Relaxed point defects in Cu2MgSiSe4 (Pmn21)

Each is one defect in a periodic cell, named by the atoms that it adds and removes. Nearby atoms may have rearranged, and its site needn't be the most stable one. Unless it was free, the lattice is the bulk crystal's, which may come from another functional.

One Se vacancy (Cu16Mg8Se31Si8), relaxed in r2SCAN+rVV10:
63
Lattice="7.9241 6.7467 -6.4922 7.9241 -6.7467 -6.4922 -7.9241 6.7467 -6.4922" pbc="T T T"
Se 7.923 5.769 -16.961
Cu 6.022 4.392 -16.228
Cu 9.825 4.393 -16.23
Se 7.924 1.262 -13.967
Se 5.773 4.401 -13.804
Se 10.075 4.403 -13.806
Se 2.068 4.487 -13.811
Se 2.143 11.141 -13.818
Se 3.902 0.988 -13.676
Se 11.946 0.988 -13.675
Se 4.001 7.729 -13.72
Cu 5.913 2.11 -12.957
Cu 9.934 2.112 -12.958
Si 3.937 5.555 -13.013
Mg 7.924 5.651 -13.034
Cu 1.972 2.231 -12.908
Cu 2.024 8.863 -12.91
Mg -0.001 5.68 -12.728
Se 3.898 -1.349 -10.721
Se 11.951 -1.348 -10.72
Se 3.757 5.382 -10.711
Se 6.09 2.283 -10.561
Se 9.758 2.282 -10.56
Se -1.77 2.482 -10.531
Se 1.771 2.48 -10.529
Se -1.757 8.822 -10.539
Se 1.76 8.824 -10.539
Se 7.923 -1.012 -10.406
Se 7.923 5.743 -10.433
Cu 1.24 5.2 -9.953
Cu -1.252 5.175 -9.948
Mg 3.903 1.084 -9.831
Mg 11.945 1.086 -9.831
Si 0.002 1.229 -9.781
Mg 3.987 7.767 -9.783
Cu 5.921 -2.17 -9.716
Cu 9.926 -2.167 -9.717
Si 7.924 1.164 -9.716
Cu 5.866 4.585 -9.727
Cu 9.978 4.585 -9.729
Si 0.002 7.411 -9.732
Se 7.925 -5.431 -7.483
Se 0.002 1.277 -7.48
Se -2.093 4.531 -7.461
Se 2.096 4.529 -7.461
Se 7.926 1.269 -7.417
Se 5.854 -2.26 -7.317
Se 5.784 4.395 -7.323
Se 3.925 0.984 -7.227
Mg 7.926 5.673 -6.566
Si 3.985 -1.191 -6.52
Cu -1.968 2.269 -6.534
Cu 1.97 2.269 -6.53
Si -3.955 5.543 -6.536
Si 3.956 5.542 -6.535
Mg 0.003 5.691 -6.459
Cu 5.952 -4.516 -6.417
Cu 5.903 2.115 -6.419
Se 4.165 -1.366 -4.219
Se -1.843 2.307 -4.118
Se 1.843 2.307 -4.115
Mg 3.939 1.02 -3.292
Si -0.001 1.204 -3.288

One Se vacancy (Cu16Mg8Se31Si8, charge -2), loosely relaxed in r2SCAN+rVV10:
63
Lattice="7.9241 6.7467 -6.4922 7.9241 -6.7467 -6.4922 -7.9241 6.7467 -6.4922" pbc="T T T"
Se 7.984 6.027 -16.903
Cu 6.075 4.727 -16.24
Cu 9.845 4.655 -16.243
Se 7.874 1.325 -13.96
Se 3.98 0.926 -13.85
Se 10.046 4.445 -13.838
Se 5.788 4.478 -13.833
Se 2.096 11.216 -13.807
Se 11.875 0.964 -13.677
Se 2.161 4.365 -13.731
Se 3.916 7.735 -13.653
Cu 9.902 2.165 -12.963
Mg 0.019 5.655 -12.96
Mg 7.922 5.682 -13
Mg 0.01 12.589 -12.957
Cu 5.819 2.209 -12.946
Si 3.96 5.565 -12.937
Cu 1.947 8.95 -12.933
Cu 2.97 2.454 -12.312
Se 11.874 -1.393 -10.722
Se 3.983 -1.267 -10.735
Se 3.835 5.375 -10.679
Se -2.028 2.314 -10.569
Se 6.153 2.327 -10.565
Se 9.801 2.3 -10.554
Se -1.789 9.136 -10.603
Se 7.964 -0.978 -10.488
Se 1.822 9.08 -10.539
Cu 1.78 2.803 -10.364
Se 0.04 5.727 -10.391
Se 7.89 5.775 -10.413
Mg 3.805 1.258 -10.132
Si 7.951 1.198 -9.766
Cu -2.002 4.596 -9.765
Mg 3.923 7.738 -9.77
Si -0.016 7.917 -9.776
Cu 5.982 -2.119 -9.712
Mg 11.856 0.959 -9.741
Si 0.03 1.59 -9.683
Cu 5.883 4.619 -9.708
Cu 9.882 4.592 -9.714
Cu 9.878 -2.209 -9.624
Se 7.903 1.274 -7.464
Se 2.17 4.433 -7.5
Se 8.028 -5.307 -7.449
Se 3.903 1.017 -7.364
Se -0.102 1.289 -7.353
Se 5.794 -2.275 -7.323
Se -2.128 4.423 -7.343
Se 5.85 4.487 -7.301
Si 3.946 -1.129 -6.578
Mg 0.063 5.654 -6.615
Cu 5.953 -4.6 -6.475
Cu 1.938 2.235 -6.525
Cu 5.85 2.174 -6.513
Si -3.947 5.545 -6.534
Si 3.933 5.506 -6.536
Cu -2.062 2.199 -6.376
Se 3.925 -1.231 -4.279
Se 1.772 2.328 -4.119
Se -1.9 2.318 -4.002
Mg 3.961 1.153 -3.429
Si -0.036 1.213 -3.212

One Se vacancy (Cu16Mg8Se31Si8, charge -1, atomic moments summing to 0.5 μB), loosely relaxed in r2SCAN+rVV10:
63
Lattice="7.9241 6.7467 -6.4922 7.9241 -6.7467 -6.4922 -7.9241 6.7467 -6.4922" pbc="T T T"
Se 7.918 5.713 -16.941
Cu 5.996 4.392 -16.196
Cu 9.85 4.413 -16.199
Se 7.923 1.412 -13.864
Se 2.086 4.46 -13.858
Se 5.753 4.416 -13.774
Se 10.087 4.417 -13.778
Se 2.137 11.155 -13.818
Se 3.908 0.977 -13.682
Se 11.939 0.974 -13.678
Se 3.978 7.739 -13.703
Si 3.908 5.56 -13.015
Mg 7.921 5.639 -13.032
Cu 5.868 2.131 -12.895
Cu 9.977 2.131 -12.895
Cu 1.975 2.218 -12.914
Cu 1.987 8.884 -12.908
Mg -0.006 5.564 -12.67
Se 3.919 -1.36 -10.724
Se 11.934 -1.36 -10.717
Se 3.716 5.376 -10.712
Se 7.924 -1.005 -10.453
Se 6.079 2.28 -10.51
Se 9.769 2.279 -10.508
Se -1.782 2.398 -10.533
Se 1.789 2.385 -10.532
Se -1.755 8.849 -10.524
Se 1.771 8.87 -10.525
Se 7.919 5.728 -10.433
Cu -1.2 5.318 -10.146
Cu 1.194 5.358 -10.142
Mg 3.904 1.047 -9.807
Mg 11.95 1.053 -9.809
Si 0.001 1.179 -9.792
Mg 3.964 7.765 -9.786
Cu 5.945 -2.194 -9.75
Cu 9.904 -2.191 -9.749
Si 7.924 1.152 -9.691
Cu 5.845 4.598 -9.72
Cu 9.994 4.6 -9.729
Si 0.017 7.468 -9.63
Se 7.924 -5.439 -7.491
Se 0.001 1.257 -7.485
Se -2.091 4.541 -7.473
Se 2.096 4.535 -7.47
Se 5.831 -2.289 -7.367
Se 7.926 1.192 -7.398
Se 5.788 4.406 -7.317
Se 3.946 0.991 -7.208
Cu -1.969 2.282 -6.558
Cu 1.97 2.279 -6.553
Si 4.008 -1.19 -6.525
Si -3.941 5.534 -6.534
Si 3.941 5.53 -6.528
Mg 7.926 5.675 -6.544
Mg 0.005 5.776 -6.528
Cu 5.947 -4.53 -6.422
Cu 5.94 2.13 -6.414
Se 4.198 -1.375 -4.223
Se -1.844 2.279 -4.133
Se 1.847 2.278 -4.128
Mg 3.965 1.014 -3.297
Si 0.001 1.191 -3.296

One Se vacancy (Cu16Mg8Se31Si8, charge +2), relaxed in r2SCAN+rVV10:
63
Lattice="7.9241 6.7467 -6.4922 7.9241 -6.7467 -6.4922 -7.9241 6.7467 -6.4922" pbc="T T T"
Se 8.252 5.762 -17.124
Cu 6.152 4.984 -16.224
Cu 9.971 4.392 -16.119
Si 7.095 7.304 -15.999
Se 7.951 1.362 -13.967
Se 5.786 4.476 -13.869
Se 10.043 4.435 -13.759
Se 2.066 4.508 -13.842
Se 2.122 11.172 -13.813
Se 4.093 0.951 -13.726
Se 11.89 0.974 -13.738
Cu 2.165 2.188 -13.652
Se 3.93 7.748 -13.696
Cu 5.981 2.237 -12.966
Cu 9.968 2.161 -12.968
Si 3.936 5.569 -13.047
Cu 1.961 8.908 -12.961
Mg 7.913 5.633 -12.931
Se 3.942 5.246 -10.772
Se 3.88 -1.33 -10.739
Se 11.862 -1.343 -10.738
Se -1.861 2.251 -10.602
Se 6.146 2.356 -10.6
Se 9.817 2.367 -10.599
Se 1.858 8.957 -10.584
Se -0.172 5.814 -10.463
Se -1.814 9.255 -10.523
Se 7.886 -0.93 -10.436
Se 7.917 5.765 -10.39
Mg 11.815 1.03 -9.795
Si 8.001 1.281 -9.799
Mg 3.966 7.639 -9.823
Si -0.043 8.002 -9.756
Cu 5.892 -2.182 -9.709
Cu 9.839 -2.195 -9.738
Cu 5.966 4.596 -9.679
Cu 9.912 4.613 -9.69
Cu -2.012 4.466 -9.636
Cu 1.916 5.182 -9.639
Mg 5.037 0.44 -9.383
Se 7.916 -5.378 -7.486
Se -0.05 1.214 -7.493
Se 7.865 1.379 -7.5
Se 2.059 4.51 -7.383
Se 5.78 -2.27 -7.306
Se -2.112 4.393 -7.273
Se 5.736 4.419 -7.329
Se 3.916 0.979 -7.179
Mg 7.881 5.693 -6.727
Cu 1.975 2.251 -6.577
Cu 5.884 -4.561 -6.49
Mg 7.901 -0.974 -6.537
Si -3.961 5.518 -6.533
Si 3.931 5.562 -6.537
Mg -0.052 5.753 -6.53
Si 3.934 -1.19 -6.443
Cu -1.997 2.114 -6.438
Cu 5.852 2.195 -6.389
Se 3.984 -1.28 -4.163
Se 1.778 2.307 -4.17
Se -1.9 2.296 -4.065
Mg 3.98 1.148 -3.335
Si -0.043 1.216 -3.287

One Se vacancy (Cu16Mg8Se31Si8, charge +1, atomic moments summing to 0.7 μB), relaxed in r2SCAN+rVV10:
63
Lattice="7.9241 6.7467 -6.4922 7.9241 -6.7467 -6.4922 -7.9241 6.7467 -6.4922" pbc="T T T"
Se 8.252 5.864 -17.101
Cu 6.121 4.979 -16.225
Cu 9.906 4.431 -16.115
Si 6.891 7.266 -15.918
Se 7.955 1.347 -13.968
Se 5.784 4.44 -13.852
Se 10.029 4.445 -13.755
Se 2.066 4.504 -13.838
Se 2.109 11.18 -13.823
Se 4.085 0.947 -13.715
Se 11.892 0.976 -13.749
Cu 2.148 2.179 -13.663
Se 3.925 7.742 -13.693
Si 3.949 5.56 -13.052
Cu 5.984 2.208 -12.95
Cu 9.97 2.166 -12.967
Mg 7.891 5.696 -12.973
Cu 1.972 8.92 -12.945
Se 11.838 -1.349 -10.755
Se 3.956 5.263 -10.769
Se 3.877 -1.362 -10.739
Se -1.806 2.332 -10.638
Se 6.165 2.34 -10.587
Se 9.858 2.328 -10.587
Se 1.856 8.981 -10.57
Se -0.157 5.811 -10.461
Se -1.813 9.225 -10.531
Se 7.889 -0.938 -10.446
Se 7.921 5.752 -10.42
Mg 11.941 1.04 -9.809
Si 8.025 1.268 -9.794
Mg 3.964 7.658 -9.831
Si -0.038 7.996 -9.762
Cu 5.903 -2.179 -9.719
Cu 9.83 -2.198 -9.736
Cu 5.976 4.59 -9.679
Cu 9.905 4.586 -9.705
Cu -2.026 4.503 -9.635
Cu 1.931 5.172 -9.641
Mg 5.028 0.42 -9.398
Se 7.908 -5.406 -7.493
Se -0.017 1.265 -7.502
Se 7.888 1.369 -7.496
Se 2.063 4.505 -7.39
Se 5.769 -2.257 -7.32
Se -2.124 4.383 -7.276
Se 5.742 4.423 -7.33
Se 3.922 0.99 -7.195
Cu 1.982 2.255 -6.561
Mg 7.877 5.689 -6.63
Cu 5.888 -4.552 -6.503
Si 3.923 -1.176 -6.453
Mg 7.895 -0.985 -6.533
Si -3.967 5.509 -6.528
Si 3.926 5.562 -6.544
Mg -0.058 5.734 -6.544
Cu -1.983 2.088 -6.441
Cu 5.871 2.182 -6.403
Se 3.966 -1.264 -4.173
Se 1.79 2.3 -4.153
Se -1.886 2.292 -4.065
Mg 3.989 1.144 -3.327
Si -0.034 1.195 -3.29

One Se vacancy (Cu16Mg8Se31Si8), loosely relaxed in HSE06:
63
Lattice="7.9241 6.7467 -6.4922 7.9241 -6.7467 -6.4922 -7.9241 6.7467 -6.4922" pbc="T T T"
Se 7.922 5.793 -16.97
Cu 6.018 4.405 -16.226
Cu 9.828 4.407 -16.228
Se 7.924 1.237 -13.998
Se 5.767 4.418 -13.783
Se 10.08 4.42 -13.785
Se 2.076 4.497 -13.783
Se 2.148 11.164 -13.801
Se 3.908 0.966 -13.686
Se 11.94 0.967 -13.685
Se 4.001 7.704 -13.729
Cu 5.918 2.103 -12.96
Cu 9.93 2.105 -12.96
Si 3.941 5.555 -13.006
Mg 7.924 5.664 -13.041
Cu 1.974 2.213 -12.898
Cu 2.032 8.863 -12.917
Mg -0.001 5.716 -12.821
Se 3.907 -1.336 -10.74
Se 11.942 -1.334 -10.74
Se 3.753 5.374 -10.726
Se 6.093 2.264 -10.545
Se 9.755 2.263 -10.544
Se -1.765 2.468 -10.503
Se 1.768 2.465 -10.502
Se -1.753 8.8 -10.524
Se 1.756 8.803 -10.524
Se 7.924 -0.992 -10.408
Se 7.922 5.759 -10.446
Cu -1.278 5.207 -9.943
Cu 1.268 5.226 -9.948
Mg 3.897 1.072 -9.834
Mg 11.953 1.075 -9.835
Si 0.001 1.227 -9.781
Si 0.002 7.461 -9.751
Mg 3.992 7.74 -9.783
Cu 5.927 -2.17 -9.708
Cu 9.921 -2.168 -9.71
Si 7.924 1.166 -9.724
Cu 5.869 4.588 -9.725
Cu 9.975 4.588 -9.728
Se 7.925 -5.44 -7.5
Se 0.002 1.269 -7.496
Se 2.107 4.545 -7.452
Se 7.925 1.29 -7.441
Se -2.106 4.546 -7.449
Se 5.846 -2.25 -7.29
Se 5.777 4.418 -7.306
Se 3.924 0.958 -7.237
Mg 7.925 5.685 -6.567
Si 3.981 -1.191 -6.513
Cu -1.971 2.263 -6.532
Cu 1.973 2.264 -6.53
Si -3.952 5.546 -6.533
Si 3.951 5.546 -6.534
Mg 0.002 5.686 -6.46
Cu 5.951 -4.534 -6.407
Cu 5.894 2.115 -6.425
Se 4.168 -1.374 -4.234
Se -1.838 2.282 -4.098
Se 1.839 2.282 -4.096
Mg 3.935 0.992 -3.291
Si 0 1.194 -3.288

One Se vacancy (Cu16Mg8Se31Si8, charge -1, atomic moments summing to 0.5 μB), loosely relaxed in HSE06:
63
Lattice="7.9241 6.7467 -6.4922 7.9241 -6.7467 -6.4922 -7.9241 6.7467 -6.4922" pbc="T T T"
Se 7.919 5.731 -16.951
Cu 5.991 4.411 -16.194
Cu 9.853 4.426 -16.196
Se 7.924 1.408 -13.883
Se 5.755 4.435 -13.754
Se 10.086 4.435 -13.758
Se 2.106 4.462 -13.843
Se 2.145 11.17 -13.798
Se 3.914 0.954 -13.692
Se 11.934 0.951 -13.69
Se 3.977 7.717 -13.707
Si 3.914 5.559 -13.011
Mg 7.921 5.659 -13.031
Cu 5.867 2.13 -12.89
Cu 9.98 2.13 -12.89
Cu 1.977 2.201 -12.904
Cu 1.986 8.876 -12.903
Mg -0.005 5.567 -12.726
Se 3.926 -1.351 -10.745
Se 11.925 -1.35 -10.74
Se 3.712 5.368 -10.73
Se 7.924 -0.983 -10.463
Se 6.082 2.259 -10.485
Se 9.767 2.258 -10.485
Se -1.778 2.378 -10.51
Se 1.784 2.37 -10.509
Se -1.753 8.843 -10.498
Se 1.765 8.859 -10.498
Se 7.92 5.737 -10.437
Cu -1.219 5.377 -10.184
Cu 1.209 5.418 -10.181
Cu 5.949 -2.192 -9.751
Mg 3.894 1.031 -9.806
Mg 11.958 1.036 -9.808
Si 0.002 1.171 -9.795
Mg 3.963 7.741 -9.789
Cu 9.899 -2.19 -9.75
Si 7.924 1.152 -9.691
Cu 5.843 4.6 -9.718
Cu 9.997 4.601 -9.723
Si 0.012 7.544 -9.631
Se 7.924 -5.45 -7.507
Se 0.001 1.25 -7.504
Se -2.102 4.556 -7.468
Se 2.107 4.551 -7.467
Se 5.813 -2.286 -7.352
Se 7.927 1.181 -7.415
Se 5.78 4.421 -7.3
Se 3.948 0.968 -7.212
Cu -1.969 2.277 -6.557
Cu 1.971 2.275 -6.552
Si 4.004 -1.191 -6.521
Si -3.935 5.533 -6.535
Si 3.936 5.53 -6.531
Mg 7.925 5.683 -6.545
Mg 0.004 5.777 -6.535
Cu 5.946 -4.546 -6.412
Cu 5.942 2.123 -6.41
Se 4.202 -1.383 -4.241
Se -1.837 2.252 -4.114
Se 1.841 2.25 -4.109
Mg 3.966 0.989 -3.298
Si 0.001 1.177 -3.294

One Se vacancy (Cu16Mg8Se31Si8, charge -2), relaxed in HSE06:
63
Lattice="7.9241 6.7467 -6.4922 7.9241 -6.7467 -6.4922 -7.9241 6.7467 -6.4922" pbc="T T T"
Se 7.925 5.721 -16.909
Cu 5.884 4.623 -16.165
Cu 9.968 4.631 -16.164
Se 5.736 4.449 -13.753
Se 10.111 4.451 -13.752
Se 2.125 11.233 -13.829
Se 3.961 0.978 -13.718
Se 11.888 0.977 -13.719
Se 1.98 4.571 -13.711
Se 3.956 7.706 -13.696
Mg 7.923 5.676 -13.055
Cu 6.015 2.101 -13.01
Cu 9.835 2.103 -13.009
Cu 2.005 2.234 -12.978
Si 3.885 5.553 -12.968
Cu 1.957 8.933 -12.979
Mg -0.002 5.637 -12.002
Se 4.043 -1.31 -10.758
Se 11.806 -1.317 -10.757
Se 3.701 5.38 -10.697
Se 7.923 -0.925 -10.593
Se -1.847 2.221 -10.558
Se 1.844 2.228 -10.557
Se 6.094 2.285 -10.57
Se 9.755 2.286 -10.57
Se -1.894 9.144 -10.585
Se 1.903 9.151 -10.584
Se 7.924 5.741 -10.461
Si 0.009 7.809 -10.18
Mg 3.976 1.022 -9.779
Mg 11.869 1.016 -9.78
Si 0.001 1.151 -9.796
Cu -1.223 4.633 -9.81
Cu 1.198 4.64 -9.8
Cu 5.828 4.616 -9.768
Cu 10.018 4.616 -9.767
Mg 3.91 7.775 -9.823
Si 7.925 1.178 -9.716
Cu 6.058 -2.159 -9.646
Cu 9.789 -2.157 -9.645
Se 0.002 8.028 -7.774
Se 7.925 -5.449 -7.505
Se 0 1.283 -7.507
Se 7.925 1.126 -7.439
Se -2.15 4.457 -7.415
Se 2.149 4.459 -7.415
Se 5.798 4.485 -7.339
Se 5.945 -2.177 -7.22
Se 3.968 0.96 -7.203
Mg -0.001 5.74 -6.759
Cu 5.92 -4.515 -6.488
Si 4.04 -1.194 -6.478
Cu -1.99 2.203 -6.481
Cu 1.99 2.205 -6.48
Cu 5.969 2.185 -6.487
Si -3.945 5.557 -6.545
Si 3.946 5.556 -6.545
Mg 7.923 5.699 -6.508
Se 4.22 -1.366 -4.206
Se -1.837 2.273 -4.052
Se 1.842 2.274 -4.052
Mg 4.02 1.028 -3.33
Si 0.003 1.167 -3.29
